Relaxed structures from a DFT study of one Re atom on free-standing monolayer 1H-WSe2 with two Se vacancies, one in each face and as close as they can be

They can include metastable forms and reference structures, such as a clean host or a free molecule. Learned potentials proposed many of the starting structures, and made any amorphous part.

A slab (ReSe52W27, net moment 1 μB), relaxed in r2SCAN+rVV10:
80
Lattice="14.8463 8.5715 0 -14.8463 8.5715 0 0 0 17" pbc="T T F"
Se -4.921 2.858 6.823
Se 1.642 2.877 6.771
Se 4.953 2.884 6.808
Se -6.589 5.728 6.809
Se -3.272 5.695 6.812
Se 0.005 5.724 6.823
Se 6.592 5.746 6.802
Se 9.886 5.732 6.837
Se -9.907 5.751 6.823
Se 3.296 5.751 6.801
Se 11.567 8.528 6.795
Se -11.555 8.592 6.771
Se -8.239 8.587 6.801
Se -4.938 8.575 6.806
Se -1.645 8.587 6.81
Se 1.644 8.609 6.809
Se 4.936 8.616 6.806
Se 8.243 8.591 6.808
Se -6.595 11.445 6.802
Se -3.305 11.452 6.808
Se -0.006 11.489 6.823
Se 3.275 11.499 6.812
Se 6.593 11.461 6.81
Se -1.698 14.362 6.795
Se -1.569 2.739 6.889
Se 1.567 14.451 6.889
W 1.778 1.051 8.496
W -6.592 3.824 8.473
W -3.265 3.8 8.487
W 0.063 3.84 8.511
W 3.297 3.847 8.464
W 6.605 3.838 8.466
W -11.511 6.742 8.511
W -8.239 6.688 8.478
W -4.929 6.666 8.472
W -1.644 6.678 8.482
W 1.651 6.7 8.478
W 4.942 6.702 8.468
W 8.226 6.692 8.482
W 11.523 6.677 8.526
W -9.887 9.54 8.464
W -6.592 9.537 8.468
W -3.297 9.54 8.471
W 9.898 9.514 8.478
W -0.006 9.559 8.473
W 3.287 9.578 8.472
W 6.592 9.555 8.471
W -4.959 12.386 8.482
W -1.679 12.423 8.478
W 4.94 12.417 8.482
W 1.637 12.452 8.487
W 13.123 9.399 8.586
W -0.166 15.274 8.586
Re 0.082 0.071 9.965
Se -4.94 2.866 10.132
Se 4.961 2.889 10.121
Se -6.585 5.728 10.137
Se -3.284 5.71 10.147
Se 3.306 5.75 10.138
Se 6.58 5.739 10.139
Se -8.236 8.596 10.138
Se -4.942 8.577 10.131
Se -1.648 8.594 10.138
Se 1.647 8.613 10.137
Se 4.936 8.611 10.131
Se 8.226 8.597 10.145
Se -6.607 11.437 10.139
Se -3.31 11.434 10.145
Se -0.009 11.469 10.132
Se 3.281 11.481 10.147
Se 6.598 11.456 10.138
Se -1.608 2.806 10.167
Se 1.688 2.895 10.187
Se -9.879 5.74 10.162
Se 9.848 5.711 10.161
Se 0.011 5.754 10.162
Se -11.517 8.622 10.187
Se 11.493 8.564 10.229
Se -1.705 14.279 10.229
Se 1.605 14.384 10.167

A slab (ReSe52W27, net moment 1 μB), relaxed in r2SCAN+rVV10:
80
Lattice="14.8463 8.5715 0 -14.8463 8.5715 0 0 0 17" pbc="T T F"
Se -4.916 2.843 6.823
Se 4.914 2.844 6.823
Se -1.582 2.871 6.794
Se 1.58 2.873 6.793
Se -6.61 5.714 6.81
Se -3.299 5.719 6.807
Se -0.001 5.726 6.836
Se 3.296 5.719 6.807
Se 6.607 5.714 6.81
Se -8.301 8.568 6.812
Se -4.974 8.571 6.806
Se -1.66 8.572 6.801
Se 1.657 8.572 6.801
Se 4.971 8.571 6.806
Se 8.298 8.568 6.812
Se -6.613 11.425 6.809
Se -3.313 11.424 6.801
Se -0.001 11.423 6.807
Se 3.31 11.424 6.801
Se 6.611 11.425 6.809
Se -4.935 14.287 6.824
Se -1.65 14.294 6.773
Se 1.647 14.294 6.772
Se 4.932 14.287 6.823
Se -11.712 8.571 6.889
Se 11.708 8.571 6.888
W -6.588 3.807 8.472
W -3.271 3.825 8.477
W -0.001 3.836 8.525
W 3.268 3.825 8.477
W 6.585 3.807 8.473
W -8.264 6.667 8.482
W -4.958 6.667 8.471
W -1.662 6.684 8.481
W 1.66 6.684 8.481
W 4.956 6.668 8.471
W 8.261 6.667 8.482
W -9.945 9.51 8.487
W -6.631 9.518 8.472
W -3.313 9.523 8.467
W -0.001 9.514 8.466
W 3.311 9.523 8.467
W 6.629 9.518 8.472
W 9.943 9.51 8.487
W -4.957 12.374 8.479
W -1.663 12.374 8.465
W 1.661 12.375 8.464
W 4.954 12.373 8.478
W 0 15.089 8.497
W -3.274 15.18 8.511
W 3.272 15.179 8.511
W -1.559 1.089 8.585
W 1.556 1.091 8.585
Re -0.001 17.049 9.965
Se -4.932 2.856 10.132
Se 4.929 2.856 10.132
Se -6.602 5.712 10.138
Se -3.312 5.731 10.144
Se 3.31 5.732 10.144
Se 6.6 5.712 10.138
Se -8.282 8.571 10.147
Se -4.97 8.573 10.131
Se -1.66 8.585 10.139
Se 1.658 8.585 10.139
Se 4.967 8.573 10.131
Se 8.28 8.572 10.147
Se -6.616 11.421 10.138
Se -3.307 11.416 10.138
Se -0.001 11.412 10.121
Se 3.304 11.416 10.138
Se 6.613 11.421 10.137
Se -1.65 2.919 10.228
Se 1.648 2.92 10.228
Se -0.001 5.769 10.16
Se -11.636 8.572 10.167
Se 11.632 8.572 10.168
Se -1.643 14.244 10.187
Se 1.641 14.244 10.187
Se -4.958 14.267 10.162
Se 4.956 14.267 10.162

A slab (ReSe52W27, net moment 3 μB), relaxed in r2SCAN+rVV10:
80
Lattice="14.8463 8.5715 0 -14.8463 8.5715 0 0 0 17" pbc="T T F"
Se -11.275 8.475 6.647
Se 11.266 8.475 6.646
Se -9.841 5.68 6.839
Se -6.553 5.696 6.832
Se -3.272 5.652 6.839
Se -0.001 5.726 6.777
Se 3.27 5.654 6.839
Se 6.55 5.695 6.833
Se 9.84 5.68 6.84
Se -8.111 8.54 6.817
Se 8.106 8.539 6.817
Se -4.867 8.565 6.831
Se -1.628 8.583 6.844
Se 1.626 8.583 6.844
Se 4.865 8.564 6.831
Se -9.85 11.398 6.833
Se -6.576 11.409 6.828
Se 6.574 11.41 6.828
Se 9.847 11.399 6.833
Se -3.258 11.493 6.836
Se 3.257 11.49 6.835
Se -1.625 2.707 6.851
Se 1.629 2.71 6.854
Se -0.002 11.527 6.852
Se -1.595 14.514 6.883
Se 1.602 14.503 6.873
Re -0.013 1.216 8.499
W -3.317 3.736 8.499
W 3.318 3.739 8.499
W -0.002 3.92 8.499
W -1.622 6.637 8.499
W 1.621 6.637 8.499
W 4.895 6.65 8.5
W -11.447 6.724 8.498
W -8.182 6.652 8.499
W -4.898 6.65 8.499
W 8.179 6.651 8.5
W 11.44 6.729 8.5
W -12.581 9.347 8.497
W 12.561 9.352 8.5
W -9.741 9.476 8.498
W -6.512 9.505 8.499
W 6.508 9.505 8.5
W 9.733 9.478 8.5
W -3.256 9.564 8.5
W -0.001 9.577 8.499
W 3.254 9.563 8.5
W -8.232 12.362 8.499
W -4.952 12.363 8.5
W 4.95 12.364 8.499
W 8.229 12.364 8.499
W -1.642 12.514 8.5
W 1.641 12.511 8.499
W 0.019 15.631 8.499
Se -1.627 2.708 10.147
Se 1.628 2.708 10.143
Se -0.001 11.528 10.147
Se -1.594 14.514 10.116
Se 1.602 14.504 10.124
Se -9.842 5.681 10.159
Se -6.553 5.697 10.166
Se -3.272 5.652 10.159
Se -0.001 5.725 10.221
Se 3.27 5.653 10.16
Se 6.55 5.695 10.167
Se 9.84 5.679 10.16
Se -8.112 8.54 10.181
Se 8.106 8.539 10.182
Se -4.867 8.565 10.168
Se -1.628 8.583 10.155
Se 1.626 8.583 10.155
Se 4.865 8.564 10.168
Se -9.851 11.398 10.165
Se -6.576 11.409 10.171
Se 6.574 11.41 10.171
Se 9.847 11.399 10.165
Se -3.258 11.492 10.163
Se 3.257 11.49 10.163
Se -11.276 8.476 10.348
Se 11.265 8.475 10.354

A slab (ReSe52W27, net moment 3 μB), relaxed in r2SCAN+rVV10:
80
Lattice="14.8463 8.5715 0 -14.8463 8.5715 0 0 0 17" pbc="T T F"
Se -11.423 8.49 6.729
Se 11.42 8.49 6.729
Se -8.177 8.552 6.842
Se 8.175 8.552 6.842
Se -1.628 2.756 6.9
Se 1.625 2.756 6.9
Se -6.571 5.707 6.856
Se -3.274 5.677 6.885
Se -0.001 5.674 6.9
Se 3.271 5.677 6.885
Se 6.569 5.707 6.856
Se -4.896 8.568 6.872
Se -1.63 8.571 6.9
Se 1.627 8.571 6.9
Se 4.893 8.568 6.872
Se -9.889 11.42 6.856
Se -6.577 11.423 6.858
Se 6.575 11.423 6.859
Se 9.886 11.42 6.856
Se -3.262 11.473 6.89
Se -0.001 11.501 6.924
Se 3.26 11.473 6.89
Se -4.966 14.27 6.879
Se 4.963 14.27 6.879
Se -1.587 14.462 6.972
Se 1.584 14.462 6.972
W -3.304 3.757 8.536
W 3.301 3.757 8.536
W -8.211 6.658 8.524
W -4.923 6.651 8.535
W 4.921 6.651 8.535
W 8.209 6.658 8.524
W -12.93 9.392 8.502
W 12.927 9.392 8.502
W -9.835 9.489 8.495
W -6.559 9.516 8.523
W -3.275 9.545 8.55
W 3.272 9.545 8.55
W 6.557 9.516 8.524
W 9.832 9.489 8.495
W -8.238 12.371 8.519
W -4.949 12.374 8.542
W 4.946 12.374 8.542
W 8.236 12.371 8.519
W -0.001 3.792 8.586
W -1.637 6.642 8.563
W 1.635 6.642 8.563
W -11.481 6.724 8.554
W 11.478 6.724 8.554
W -0.001 9.551 8.564
W -1.655 12.466 8.575
W 1.652 12.466 8.575
W -0.001 15.455 8.749
Re -0.001 0.54 9.882
Se -1.663 2.742 10.238
Se 1.66 2.742 10.238
Se -9.852 5.706 10.205
Se -6.578 5.699 10.193
Se -3.296 5.67 10.208
Se 3.293 5.67 10.208
Se 6.576 5.699 10.193
Se 9.849 5.706 10.205
Se -8.193 8.561 10.186
Se -4.92 8.565 10.198
Se -1.643 8.574 10.219
Se 1.641 8.574 10.219
Se 4.918 8.565 10.199
Se 8.191 8.561 10.187
Se -9.866 11.399 10.174
Se -6.595 11.417 10.195
Se 6.593 11.417 10.195
Se 9.864 11.399 10.174
Se -3.291 11.456 10.22
Se -0.001 11.486 10.22
Se 3.288 11.456 10.22
Se -0.001 5.696 10.25
Se -11.411 8.56 10.256
Se 11.409 8.56 10.256
Se -1.666 14.392 10.271
Se 1.663 14.392 10.271
